Computed properties of K2NbBr2I4 (C2/m)

This crystal was built from Rb2NbBr2I4 (C2/m; itself a constructed crystal) by replacing Rb by K.

How was it computed?
We optimised the atoms and lattice with plane-wave r2SCAN in VASP, keeping the symmetry. For comparison we relaxed it with PBEsol (VASP) and the machine-learned potential PET-OMAD-S.

Computing times, on virtual CPUs of a shared AMD EPYC server
Method | k-points | One run
r2SCAN (VASP) | 6×6×6 | not given
r2SCAN (GPAW) | 6×6×6 | 10 min on 8 CPUs
PBEsol (VASP) | 6×6×6 | not given
PET-OMAD-S | n/a | under 1 s on 1 CPU
PBEsol+DMFT (w2dynamics) | 6×6×6 | not given
One run is the wall time to compute the 9-atom cell from scratch, at fixed geometry with those k-points, plus any analysis of its bands, orbitals and charges, which differs between methods. DMFT's k-points and times are for primitive cells, which can have fewer atoms, and one run covers its bands and all the iterations of its loop.

The formation energy's elemental references include the Br2 molecule and the I2 molecule. The density of states is a broadened average over interpolated bands, and can be 20% or more from the value at the Fermi level itself. The k-mesh alone can make changes of about 3% in the density of states, so its trend here is hardly resolved.

What does the calculation predict?
Formation energy (eV/atom): r2SCAN gives −1.332, PBEsol gives −1.194, PET-OMAD-S gives −1.156
Volume per atom (Å³): r2SCAN gives 37.76, PBEsol gives 35.46, PET-OMAD-S gives 35.36
Bulk modulus (GPa): PET-OMAD-S gives 13
Density of states within 0.4 eV of E_F (states/eV per atom): r2SCAN gives 0.75, PBEsol gives 0.73

It has no band gap in r2SCAN, and the states at the Fermi level are mainly Nb d. Dynamical mean-field theory (PBEsol+DMFT in w2dynamics; U = 3.1 eV and J = 0.48 eV on Nb d; a static U of 3 eV on Br p and 3 eV on I p) describes the paramagnet at 600 K. Such results depend on U and J, and some true Mott insulators stay metals. The paramagnet is a bad metal, in which d electrons of Nb scatter too strongly to form quasiparticles, so it has no mass enhancement. It has unscreened d moments of up to 1.0 μB.

What is known of its stability?
At 0 K, PET-OMAD-S finds no imaginary vibration in a supercell of 72 atoms.

Where are the atoms?
data_K2NbBr2I4
_symmetry_space_group_name_H-M 'C2/m'
_symmetry_Int_Tables_number 12
_cell_length_a 10.401
_cell_length_b 11.752
_cell_length_c 7.564
_cell_angle_alpha 90
_cell_angle_beta 132.68
_cell_angle_gamma 90
loop_
_atom_site_label
_atom_site_fract_x
_atom_site_fract_y
_atom_site_fract_z
Br1 0.1902 0 0.3992
K1 0 0.2274 0
Nb1 0 0 0.5
I1 0 0.2407 0.5
I2 0.6999 0 0.0086